Relaxed point defects in Gd2Ru2O7 (Fd-3m)

Each is one defect in a periodic cell, named by the atoms that it adds and removes. Nearby atoms may have rearranged, and its site needn't be the most stable one. Unless it was free, the lattice is the bulk crystal's, which may come from another functional.

One O vacancy (Gd16O55Ru16), relaxed in r2SCAN+U:
87
Lattice="-10.2487 0 0 0 10.2487 0 15.373 -15.373 -10.2418" pbc="T T T"
Ru 10.26 -15.366 -10.241
Ru 12.81 -12.809 -10.236
Ru 5.125 -10.251 -10.236
Ru 7.675 -7.694 -10.241
O 3.843 -11.53 -9.373
O 8.968 -6.406 -9.372
O 11.531 -11.924 -8.963
O 6.405 -11.136 -8.964
O 4.228 -8.97 -8.961
O 8.554 -8.975 -8.957
O 11.52 -8.956 -8.953
O 6.401 -6.831 -8.957
O 11.534 -5.98 -8.957
O 6.416 -3.855 -8.953
O 3.459 -3.841 -8.961
O 9.381 -3.836 -8.957
O 8.968 -11.53 -8.557
O 3.843 -6.406 -8.56
Ru 7.68 -10.281 -7.696
Gd 2.561 -10.237 -7.686
Ru 5.098 -7.687 -7.697
Gd 10.236 -7.687 -7.68
Ru 2.588 -5.124 -7.697
Gd 7.699 -5.124 -7.68
Gd 5.125 -2.574 -7.686
Ru 10.255 -2.53 -7.696
O 6.371 -9.002 -6.837
O 1.315 -3.809 -6.836
O 8.96 -9.39 -6.431
O 3.827 -8.555 -6.385
O 1.714 -6.404 -6.436
O 5.972 -6.407 -6.436
O 3.86 -4.256 -6.385
O 8.975 -3.421 -6.431
O 0.861 -1.266 -6.384
O 3.843 -1.281 -6.414
O 6.825 -1.297 -6.385
O 8.968 -6.406 -6.334
O 1.262 -8.952 -5.981
O 6.425 -3.859 -5.98
Gd 7.585 -7.785 -5.27
Gd 0.101 -5.026 -5.27
Ru 2.539 -7.667 -5.113
Ru 5.148 -5.144 -5.113
Ru -2.553 -2.578 -5.118
Gd 2.599 -2.537 -5.086
Ru -0.009 0.016 -5.118
Gd 5.087 -0.026 -5.086
O -1.281 -1.281 -4.255
O 3.843 3.843 -4.248
O -1.604 -3.956 -3.892
O 1.305 -3.822 -3.852
O -3.867 1.26 -3.852
O -0.958 1.394 -3.892
O 1.179 3.508 -3.898
O -3.741 4.178 -3.898
O 4.277 -3.865 -3.834
O -3.815 -1.723 -3.827
O 1.253 -0.839 -3.827
O 3.409 1.303 -3.833
O 3.843 -1.281 -3.422
Gd -0.011 -2.586 -2.56
Gd -2.551 0.024 -2.559
Gd -5.113 2.563 -2.559
Ru -0.05 2.615 -2.575
Ru -2.512 5.072 -2.574
Gd 2.551 5.123 -2.559
Ru -5.11 -2.57 -2.542
Ru 2.548 0.008 -2.542
O 1.341 1.222 -1.647
O -3.904 6.464 -1.647
O -1.281 -1.281 -1.289
O 1.686 -1.33 -1.293
O -4.249 -1.232 -1.293
O -6.364 0.883 -1.286
O -1.283 1.682 -1.275
O -6.406 3.843 -1.285
O -3.424 3.839 -1.284
O 0.861 3.848 -1.284
O -1.279 6.004 -1.276
O -6.447 6.803 -1.286
O -3.832 1.293 -0.858
O 1.27 6.394 -0.858
Gd 0.023 -0.008 -0.021
Gd -7.674 2.533 -0.018
Gd -5.137 5.154 -0.018
Gd -2.585 7.694 -0.021
